Relaxed structures: amorphous Si64Al36 oxynitride with 35% N

A learned potential made each cell by melting and quenching, and DFT then relaxed it at 0 K.

A cell of the glass, with its volume free (Al14N22O40Si26), relaxed in r2SCAN+rVV10:
102
Lattice="10.67 0 0 0 10.67 0 0 0 10.67" pbc="T T T"
O 3.827 5.088 0.035
Si 7.484 4.805 0.114
Al 7.067 8.004 0.066
O 0.033 1.981 0.777
O 2.672 8.649 0.784
Si 4.177 9.445 0.852
N 5.68 8.76 1.066
Si 1.219 3.044 1.242
O 7.982 1.64 1.336
N 2.906 2.822 1.487
Si 9.51 1.271 1.573
O 9.95 10.347 1.578
O 7.588 4.584 1.689
O 1.474 6.271 1.672
Al 9.495 7.675 1.685
O 5.452 2.141 1.951
Si 2.045 7.75 1.99
O 7.878 8.221 1.994
O 3.965 10.412 2.123
O 0.455 8.408 2.366
Si 6.821 1.507 2.532
N 0.584 3.876 2.634
O 9.703 6.124 2.599
Si 6.508 9.002 2.565
Si 4.113 2.741 2.662
O 6.795 10.574 2.811
Si 0.612 5.546 2.865
Si 0.182 9.99 2.943
O 9.849 1.647 3.114
O 1.626 10.662 3.07
Al 8.213 5.074 3.194
O 3.07 7.803 3.164
O 4.462 4.212 3.294
Si 3.215 0.108 3.529
O 3.588 1.669 3.786
O 7.138 2.232 3.909
Si 10.421 3.006 3.851
N 5.97 8.282 4
O 9.082 3.887 4.181
N 6.802 5.637 4.217
O 1.186 6.017 4.296
N 9.954 10.042 4.364
Si 5.272 4.93 4.525
Al 4.201 7.957 4.467
O 8.583 7.601 4.667
Si 6.979 7.206 4.858
N 3.634 9.802 4.878
N 0.439 2.255 5.168
Si 10.11 0.806 5.339
N 4.336 6.179 5.316
Al 7.721 2.913 5.408
Si 9.543 8.692 5.434
O 5.54 3.555 5.499
Si 0.851 6.516 5.846
N 0.429 8.163 5.911
O 10.238 5.58 6.129
N 8.748 1.545 6.225
O 3.891 1.439 6.423
Si 3.895 10.484 6.397
O 7.876 4.275 6.481
O 6.623 7.506 6.483
Si 4.628 2.869 6.695
N 8.671 9.343 6.701
Si 3.752 5.709 6.854
N 0.065 0.412 6.955
Al 10.539 2.348 6.963
O 3.551 4.061 6.999
N 2.141 6.394 7.036
Al 6.904 9.207 7.075
Al 0.985 9.522 7.08
Si 9.155 4.929 7.182
O 5.144 9.806 7.223
O 2.712 9.941 7.434
Si 8.82 0.224 7.497
O 5.726 2.51 7.806
O 7.165 0.165 7.86
N 10.081 3.704 7.99
O 5.033 5.922 8.04
N 8.539 6.26 8.111
Al 6.752 6.748 8.193
Si 1.615 7.03 8.606
N 0.951 8.753 8.8
O 6.615 8.573 8.942
Al 5.825 10.327 8.98
O 9.311 0.039 9.122
Al 2.792 9.143 9.087
O 3.094 7.429 9.164
N 0.411 6.144 9.305
Si 5.632 2.464 9.452
Al 0.133 4.34 9.471
Si 9.444 6.465 9.511
O 3.995 2.697 9.623
Al 10.042 9.251 9.58
Al 5.227 5.317 9.773
O 4.127 9.944 9.917
O 6.001 1.018 10.017
N 6.397 3.834 9.98
N 6.729 6.297 10.229
N 1.479 3.718 10.392
O 9.151 5 10.387
N 9.16 7.885 10.491
Si 3.142 3.638 10.631

A cell of the glass, with its volume free (Al14N20O39Si24), relaxed in r2SCAN+rVV10:
97
Lattice="10.4627 0 0 0 10.4627 0 0 0 10.4627" pbc="T T T"
O 6.567 3.382 0.203
Al 4.859 2.735 0.406
Si 0.982 6.859 0.512
N 3.338 9.702 0.544
N 9.793 6.44 0.566
Si 1.671 3.962 0.843
O 3.216 3.422 1.163
Al 7.976 3.936 1.21
Al 10.222 10.189 1.444
Si 7.306 9.692 1.485
O 0.772 1.235 1.624
O 2.101 6.883 1.679
N 7.388 7.989 1.694
O 8.586 0.111 1.825
O 7.647 5.448 1.845
Si 8.606 6.758 1.784
O 4.998 1.878 1.99
Al 4.153 9.622 2.138
O 8.993 3.077 2.325
O 0.989 4.089 2.274
N 4.373 7.829 2.543
O 0.168 8.874 2.495
N 6.02 9.831 2.674
Si 6.041 7.971 2.833
Al 0.544 2.524 2.909
Al 3.902 3.005 2.924
O 5.101 4.364 2.941
Si 2.96 7.057 3.06
N 9.245 6.863 3.439
Al 5.825 1.084 3.5
O 3.511 10.449 3.509
O 2.235 2.249 3.651
O 7.293 1.919 3.902
Si 8.417 3.011 3.876
Si 0.069 7.981 3.881
N 6.393 6.695 4.018
Si 5.13 5.436 4.121
N 1.713 7.508 4.164
N 3.503 5.888 4.252
O 4.713 2.32 4.384
O 9.918 2.34 4.423
Si 8.056 6.12 4.427
Si 2.539 0.804 4.456
N 8.226 4.462 4.715
O 1.161 0.069 4.793
Si 2.305 6.451 5.388
O 5.678 0.482 5.523
N 10.178 8.453 5.482
O 5.582 5.131 5.729
O 1.192 5.273 5.73
O 3.157 1.025 5.944
Si 4.623 1.735 5.895
O 7.714 9.277 5.886
Si 9.93 2.086 6.115
Si 0.417 9.839 6.083
N 7.904 6.489 6.247
Si 6.133 6.729 6.282
N 5.343 8.226 6.29
Si 6.261 9.642 6.378
O 9.795 0.555 6.453
O 0.845 2.797 6.596
Al 8.347 4.6 6.619
Al 8.804 8.145 6.64
O 8.733 2.895 6.748
O 2.835 6.899 6.848
Si 1.016 4.349 7.029
N 4.705 2.812 7.117
Al 5.347 4.449 7.529
O 1.102 9.62 7.543
Al 4.15 7.797 7.653
O 5.393 6.248 7.761
O 2.364 4.264 7.946
O 10.144 4.915 7.868
O 6.321 10.19 7.895
O 7.09 4.255 8.031
O 9.39 8.422 8.288
Al 3.451 2.687 8.432
N 3.654 9.326 8.553
Si 0.258 9.151 8.893
O 7.611 1.7 8.992
Si 6.441 0.567 9.234
Al 3.054 5.387 9.214
Si 7.493 3.258 9.259
O 4.33 4.098 9.343
N 2.441 1.449 9.388
O 3.687 6.982 9.507
Si 3.647 0.222 9.593
N 4.96 1.342 9.611
Al 10.128 5.066 9.69
N 1.288 8.061 9.815
Si 2.979 8.453 9.868
O 8.771 3.959 10.022
N 0.055 10.439 10.04
N 1.508 5.315 10.248
Si 1.012 1.345 10.305
O 0.699 2.994 10.337
O 6.831 10.043 10.437

A cell of the glass, with its volume free (Al14N22O40Si26), relaxed in r2SCAN+rVV10:
102
Lattice="10.5416 0 0 0 10.5416 0 0 0 10.5416" pbc="T T T"
Si 4.763 2.683 0.17
Si 0.045 9.024 0.41
O 2.765 10.33 0.361
O 10.511 5.266 0.545
Si 3.93 9.258 0.494
N 7.647 6.35 0.672
Si 2.143 7.058 0.729
N 9.035 8.36 0.678
Al 7.532 4.524 0.865
O 4.367 5.32 0.946
O 3.523 7.829 1.098
O 5.24 9.765 1.244
N 10.275 1.315 1.335
O 4.484 2.94 1.766
Si 8.472 7.226 1.902
N 0.615 9.206 2.009
N 8.863 3.888 2.134
Si 10.259 4.914 2.076
O 1.649 6.673 2.19
Si 4.735 4.494 2.278
O 6.379 4.467 2.42
Si 0.502 0.236 2.51
Al 9.397 2.173 2.713
O 1.066 4.223 2.728
Si 5.411 10.116 2.797
N 9.793 6.417 3.046
O 7.527 7.669 3.127
Al 0.732 7.797 3.134
O 6.94 10.314 3.15
O 4.416 0.786 3.216
O 1.853 0.816 3.265
O 4.026 5.165 3.534
Al 7.465 3.647 3.575
O 9.862 0.293 3.687
O 7.941 1.993 3.698
O 5.044 8.687 3.654
Si 3.152 1.162 4.197
O 10.539 2.545 4.185
Si 1.216 3.642 4.235
Si 6.459 8.078 4.248
O 8.399 4.718 4.62
Al 7.697 0.377 4.661
N 2.753 2.922 4.786
Si 9.62 5.807 4.756
O 0.89 8.317 4.785
Al 4.172 6.226 4.88
O 6.002 6.54 4.903
O 6.326 3.743 5.149
Al 10.252 1.102 5.253
N 0.507 4.868 5.324
O 6.178 1.132 5.398
N 6.938 9.088 5.508
N 3.601 0.196 5.558
O 3.054 7.297 5.652
Al 7.168 5.301 5.759
Al 5.377 10.171 5.978
O 1.135 0.824 6.096
N 8.76 6.613 6.065
N 8.802 0.61 6.172
Si 1.695 8.003 6.157
Si 6.141 2.511 6.261
Si 3.402 3.502 6.358
O 4.198 5.122 6.355
Si 2.421 0.238 6.753
O 10.015 2.769 6.931
Si 0.412 4.116 6.935
Al 7.532 7.987 6.904
N 4.644 2.601 7.08
O 0.635 7.312 7.149
O 2.133 9.226 7.288
Si 8.779 1.703 7.432
N 2.026 3.607 7.414
N 7.297 2.53 7.495
O 6.584 5.062 7.506
N 5.691 7.502 7.463
Si 5.163 5.935 7.59
Si 9.748 6.661 7.575
N 5.476 10.217 7.761
N 10.244 5.122 8.081
N 2.691 0.968 8.352
Al 4.646 1.149 8.351
N 8.584 7.541 8.448
Si 5.437 8.777 8.59
Si 2.198 2.6 8.826
Al 7.076 3.753 8.777
O 4.446 5.607 8.938
O 9.067 1.461 9.065
Al 2.066 9.873 9.315
O 3.987 8.835 9.405
O 0.677 2.664 9.608
Al 10.134 4.339 9.695
O 6.559 8.51 9.766
N 0.31 10.232 9.768
N 3.36 3.313 9.889
O 8.419 4.044 9.853
O 5.113 1.308 10.025
Si 7.936 7.649 10.042
Si 3.574 4.99 10.119
Si 10.277 1.212 10.154
O 2.244 5.835 10.203
O 6.093 3.667 10.312
O 1.227 8.028 10.283

A cell of the glass, with its volume free (Al15N21O39Si24), relaxed in r2SCAN+rVV10:
99
Lattice="10.453 0 0 0 10.453 0 0 0 10.453" pbc="T T T"
N 9.491 5.157 0.013
Si 3.252 0.658 0.153
N 3.871 2.216 0.156
Si 0.369 3.999 0.177
O 6.841 5.233 0.166
N 8.238 0.614 0.252
Si 4.665 8.565 0.342
Si 5.473 2.276 0.721
O 3.835 4.893 0.724
O 3.273 7.883 0.709
N 0.02 7.613 0.947
Si 9.411 1.427 1.139
N 5.982 8.557 1.413
Al 7.128 10.075 1.428
O 0.049 0.268 1.631
O 5.932 0.978 1.616
Al 1.815 7.735 1.594
O 2.81 0.221 1.665
N 0.563 4.447 1.849
Al 9.828 6.018 1.791
Al 6.94 4.831 2.019
N 5.694 3.37 2.063
Si 4.437 4.561 2.228
O 7.855 6.486 2.192
O 8.814 2.246 2.435
N 5.417 5.923 2.425
Al 9.862 8.665 2.426
Si 1.448 0.159 2.503
Si 6.334 7.333 2.533
O 1.22 9.012 2.833
N 8.289 9.474 2.776
Si 1.789 4.847 2.895
N 2.091 6.505 2.889
O 3.178 4.042 3.109
Al 5.761 1.538 3.429
O 7.999 4.464 3.477
N 9.896 7.005 3.571
O 1.361 1.21 3.658
O 5.953 10.222 3.746
Si 8.433 2.881 3.943
Si 7.271 9.387 4.126
Al 8.278 6.315 4.174
Si 1.022 6.799 4.169
N 6.694 7.668 4.238
O 4.228 1.656 4.258
O 1.058 5.06 4.521
N 7.148 2.069 4.7
N 9.77 2.972 4.969
O 3.267 9.636 4.968
Al 0.476 1.526 5.066
Si 4.084 0.547 5.405
O 1.617 7.565 5.404
O 7.797 9.985 5.561
Si 0.402 4.033 5.67
O 1.647 2.891 5.771
Al 5.591 7.277 5.825
O 0.024 0.126 5.901
N 8.338 5.843 5.942
Si 7.039 0.915 6.075
Si 2.703 8.568 6.096
O 5.499 5.525 6.176
O 5.475 0.445 6.266
O 4.101 7.866 6.494
O 3.021 0.947 6.586
Al 7.049 4.665 6.596
O 9.569 8.274 6.869
Si 8.46 7.115 7.04
O 6.85 7.747 7.023
Si 2.328 2.236 7.14
O 5.853 3.285 7.062
O 0.287 4.757 7.081
Al 4.347 4.578 7.245
O 2.78 5.439 7.188
Si 0.1 9.577 7.155
O 1.695 9.156 7.268
N 7.591 1.326 7.724
O 3.411 3.102 7.905
O 0.966 2.024 7.951
Si 1.458 5.375 8.115
N 7.798 4.169 8.244
Si 6.849 2.758 8.306
O 0.843 6.786 8.599
N 9.944 10.366 8.625
N 8.331 6.84 8.825
Al 6.766 7.936 8.772
O 4.693 4.839 8.946
Si 8.252 0.257 9.014
O 7.196 9.503 9.085
Si 0.533 1.169 9.252
N 1.616 4.377 9.529
Si 8.1 5.205 9.489
O 5.291 7.449 9.636
O 1.922 0.473 9.719
Al 3.356 3.763 9.692
O 6.362 2.547 9.844
Al 10.049 6.961 9.751
O 4.387 10.016 10.135
Al 5.133 5.775 10.302
N 10.364 2.311 10.438

A cell of the glass, with its volume free (Al14N22O40Si26), relaxed in r2SCAN+rVV10:
102
Lattice="10.8191 0 0 0 10.8191 0 0 0 10.8191" pbc="T T T"
N 6.886 9.767 0.082
Si 1.934 0.31 0.314
Si 9.974 1.714 0.296
N 9.992 3.404 0.272
O 3.451 6.585 0.265
N 5.576 1.482 0.517
N 8.606 0.817 0.737
N 7.787 5.076 0.703
O 0.575 1.101 0.752
N 9.88 8.723 0.808
Si 3.885 5.138 1.077
Al 8.519 9.825 1.161
O 5.87 7.34 1.314
Si 9.162 4.337 1.417
Al 6.081 8.967 1.501
O 2.948 0.179 1.689
O 1.114 7.334 1.736
Al 6.634 5.932 1.908
Al 4.584 1.029 2.001
N 5.216 4.808 2.135
O 2.644 5.212 2.142
O 10.145 5.36 2.104
Si 10.754 8.366 2.237
O 8.745 3.188 2.523
O 5.329 10.324 2.569
O 0.72 9.697 2.718
Si 2.079 6.587 2.808
N 7.558 9.287 2.774
Al 2.389 9.687 3.038
O 4.747 2.279 3.167
O 3.121 7.889 3.193
Si 5.279 3.8 3.542
N 9.798 7.729 3.47
O 7.37 6.569 3.589
Al 10.245 5.94 3.731
Si 8.235 8.045 3.803
Si 6.366 9.963 3.862
Si 8.517 3.458 4.11
N 1.183 6.171 4.146
N 6.85 3.99 4.336
O 5.476 8.772 4.541
N 9.136 4.913 4.748
N 2.906 9.93 4.736
N 4.233 4.258 4.803
O 6.747 0.332 4.873
N 8.984 2.021 4.935
Al 3.742 8.33 4.937
Si 7.504 5.493 5.048
O 7.784 8.503 5.289
O 0.678 0.385 5.499
Al 3.047 3.166 5.532
O 5.779 6.351 5.57
Si 1.628 5.976 5.722
O 3.24 6.615 5.701
Si 7.789 1.172 5.842
Si 2.288 0.148 5.865
Si 10.225 1.291 5.959
Si 4.463 5.45 5.961
N 1.768 4.325 6.12
Al 6.262 8.066 6.115
N 3.046 1.576 6.306
O 7.833 6.134 6.595
O 4.513 8.49 6.693
N 8.996 0.399 6.781
O 6.776 2.089 6.794
O 0.782 6.798 6.804
O 0.111 2.353 6.971
Si 1.057 3.584 7.438
O 4.455 4.844 7.454
O 2.6 10.272 7.464
O 7.024 8.314 7.876
Si 3.813 9.253 7.954
Si 7.879 6.822 8.065
Al 3.112 1.388 8.205
Si 6.446 2.062 8.366
O 2.355 3.051 8.373
Al 0.155 6.354 8.36
N 0.203 4.504 8.532
Al 9.18 0.37 8.56
O 9.36 7.023 8.596
O 4.984 10.128 8.592
O 4.777 1.979 8.725
Al 3.406 4.452 8.818
O 8.596 4.247 8.92
O 2.382 5.841 8.857
Al 6.57 9.658 9.05
N 7.303 0.682 9.05
O 6.882 6.081 9.133
O 3.295 8.286 9.111
O 10.088 9.856 9.214
O 9.97 1.82 9.346
Si 9.963 3.587 9.405
N 6.491 3.315 9.559
O 0.847 7.503 9.729
Si 2.537 7.082 9.841
O 2.708 0.943 9.899
Si 7.39 4.727 9.907
Si 5.073 2.762 10.331
Si 0.064 8.941 10.284
N 3.955 3.999 10.572
O 1.483 9.627 10.749
Si 7.042 0.712 10.816
